Relaxed crystal structures

Ba2ZrTeO6 (Fm-3m), relaxed in r2SCAN:
{"group": "Fm-3m", "cell": {"a": 8.525}, "sites": [["Ba", "8c", 0.25, 0.25, 0.25], ["Zr", "4a", 0, 0, 0], ["Te", "4b", 0.5, 0.5, 0.5], ["O", "24e", 0.2452, 0, 0]]}

Ba2ZrTeO6 (R3m), relaxed in r2SCAN:
{"group": "R3m", "cell": {"a": 6.032, "c": 14.864}, "sites": [["Ba", "3a", 0, 0, 0.257], ["Ba", "3a", 0, 0, 0.7545], ["Zr", "3a", 0, 0, 0.0052], ["Te", "3a", 0, 0, 0.5069], ["O", "9b", 0.1616, 0.3232, 0.0794], ["O", "9b", 0.8327, 0.6654, 0.9174]]}

Ba3ZrSnO6 (R-3c), relaxed in r2SCAN:
{"group": "R-3c", "cell": {"a": 10.437, "c": 12.421}, "sites": [["Sn", "6a", 0, 0, 0.25], ["Ba", "18e", 0.3534, 0, 0.25], ["Zr", "6b", 0, 0, 0], ["O", "36f", 0.0214, 0.1738, 0.3987]]}

Ba3ZrSnO6 (R-3), relaxed in r2SCAN:
{"group": "R-3", "cell": {"a": 10.398, "c": 12.721}, "sites": [["Ba", "18f", 0.0132, 0.3606, 0.2558], ["Zr", "3a", 0, 0, 0], ["Zr", "3b", 0, 0, 0.5], ["Sn", "6c", 0, 0, 0.2266], ["O", "18f", 0.021, 0.8546, 0.894], ["O", "18f", 0.0218, 0.1826, 0.4082]]}

Ba2Pb2ZrO6 (R-3), relaxed in r2SCAN:
{"group": "R-3", "cell": {"a": 5.989, "c": 22.702}, "sites": [["Zr", "3a", 0, 0, 0], ["Ba", "6c", 0, 0, 0.3768], ["Pb", "6c", 0, 0, 0.2233], ["O", "18f", 0.3373, 0.1243, 0.0505]]}

Ba2ZrPoO6 (Fm-3m), relaxed in r2SCAN:
{"group": "Fm-3m", "cell": {"a": 8.622}, "sites": [["Ba", "8c", 0.25, 0.25, 0.25], ["Zr", "4a", 0, 0, 0], ["Po", "4b", 0.5, 0.5, 0.5], ["O", "24e", 0.2422, 0, 0]]}

Ba2ZrTeO6 (Cm), relaxed in r2SCAN:
{"group": "Cm", "cell": {"a": 6.085, "b": 6.092, "c": 8.538, "beta": 93.52}, "sites": [["Zr", "2a", 0.015, 0, 0.004], ["Te", "2a", 0.002, 0, 0.5178], ["Ba", "2a", 0.5106, 0, 0.2521], ["Ba", "2a", 0.5057, 0, 0.7625], ["O", "2a", 0.0613, 0, 0.2357], ["O", "2a", -0.0068, 0, 0.7489], ["O", "4b", 0.2726, 0.2499, -0.0043], ["O", "4b", 0.2107, 0.2306, 0.5292]]}

Ba4BiZr2SbO12 (R3), relaxed in r2SCAN:
{"group": "R3", "cell": {"a": 5.994, "c": 29.533}, "sites": [["Bi", "3a", 0, 0, -0.0011], ["Sb", "3a", 0, 0, 0.7531], ["Zr", "3a", 0, 0, 0.2477], ["Zr", "3a", 0, 0, 0.5007], ["Ba", "3a", 0, 0, 0.1238], ["Ba", "3a", 0, 0, 0.3759], ["Ba", "3a", 0, 0, 0.6253], ["Ba", "3a", 0, 0, 0.8747], ["O", "9b", 0.3581, 0.2146, 0.0483], ["O", "9b", 0.9885, 0.4699, 0.1257], ["O", "9b", 0.6633, 0.8574, 0.2058], ["O", "9b", 0.3224, 0.1204, 0.2873]]}

Ba2ZrSbO6 (R3), relaxed in r2SCAN:
{"group": "R3", "cell": {"a": 5.965, "c": 29.462}, "sites": [["Sb", "3a", 0, 0, -0.003], ["Sb", "3a", 0, 0, 0.754], ["Zr", "3a", 0, 0, 0.2485], ["Zr", "3a", 0, 0, 0.5019], ["Ba", "3a", 0, 0, 0.1219], ["Ba", "3a", 0, 0, 0.3767], ["Ba", "3a", 0, 0, 0.6286], ["Ba", "3a", 0, 0, 0.8751], ["O", "9b", 0.3561, 0.2066, 0.0494], ["O", "9b", 0.9895, 0.4769, 0.1279], ["O", "9b", 0.6637, 0.8481, 0.2086], ["O", "9b", 0.3321, 0.1458, 0.2896]]}

Ba4PbZr2PoO12 (R3), relaxed in r2SCANh:
{"group": "R3", "cell": {"a": 6.025, "c": 29.475}, "sites": [["Po", "3a", 0, 0, -0.0005], ["Pb", "3a", 0, 0, 0.753], ["Zr", "3a", 0, 0, 0.2487], ["Zr", "3a", 0, 0, 0.5019], ["Ba", "3a", 0, 0, 0.1259], ["Ba", "3a", 0, 0, 0.3775], ["Ba", "3a", 0, 0, 0.6254], ["Ba", "3a", 0, 0, 0.8747], ["O", "9b", 0.3371, 0.2124, 0.0433], ["O", "9b", 0.0065, 0.4679, 0.128], ["O", "9b", 0.666, 0.8633, 0.2088], ["O", "9b", 0.3249, 0.1236, 0.2896]]}

Ba11Zr5Sb6O33 (R3m), relaxed in r2SCAN:
{"group": "R3m", "cell": {"a": 5.965, "c": 81.187}, "sites": [["Sb", "3a", 0, 0, 0], ["Sb", "3a", 0, 0, 0.3661], ["Zr", "3a", 0, 0, 0.7289], ["Zr", "3a", 0, 0, 0.0913], ["Sb", "3a", 0, 0, 0.4544], ["Sb", "3a", 0, 0, 0.8205], ["Zr", "3a", 0, 0, 0.1834], ["Zr", "3a", 0, 0, 0.5457], ["Sb", "3a", 0, 0, 0.9089], ["Sb", "3a", 0, 0, 0.275], ["Zr", "3a", 0, 0, 0.6374], ["Ba", "3a", 0, 0, 0.6835], ["Ba", "3a", 0, 0, 0.0454], ["Ba", "3a", 0, 0, 0.4101], ["Ba", "3a", 0, 0, 0.7749], ["Ba", "3a", 0, 0, 0.1379], ["Ba", "3a", 0, 0, 0.4998], ["Ba", "3a", 0, 0, 0.8646], ["Ba", "3a", 0, 0, 0.2294], ["Ba", "3a", 0, 0, 0.5921], ["Ba", "3a", 0, 0, 0.9542], ["Ba", "3a", 0, 0, 0.3205], ["O", "9b", 0.177, 0.823, 0.019], ["O", "9b", 0.4949, 0.5051, 0.0475], ["O", "9b", 0.8318, 0.1682, 0.0768], ["O", "9b", 0.166, 0.834, 0.1062], ["O", "9b", 0.5107, 0.4893, 0.1401], ["O", "9b", 0.8283, 0.1717, 0.1686], ["O", "9b", 0.1651, 0.8349, 0.1979], ["O", "9b", 0.4992, 0.5008, 0.2274], ["O", "9b", 0.8441, 0.1559, 0.2611], ["O", "9b", 0.1615, 0.8385, 0.2896], ["O", "9b", 0.4975, 0.5025, 0.3187]]}

Ba4Zr2SnTeO12 (R3), relaxed in r2SCAN:
{"group": "R3", "cell": {"a": 5.958, "c": 29.209}, "sites": [["Te", "3a", 0, 0, -0.0013], ["Sn", "3a", 0, 0, 0.7513], ["Zr", "3a", 0, 0, 0.2475], ["Zr", "3a", 0, 0, 0.4992], ["Ba", "3a", 0, 0, 0.1222], ["Ba", "3a", 0, 0, 0.3755], ["Ba", "3a", 0, 0, 0.6265], ["Ba", "3a", 0, 0, 0.8734], ["O", "9b", 0.3436, 0.1908, 0.0432], ["O", "9b", 0.9975, 0.4855, 0.1257], ["O", "9b", 0.6658, 0.8452, 0.208], ["O", "9b", 0.3336, 0.1525, 0.2901]]}
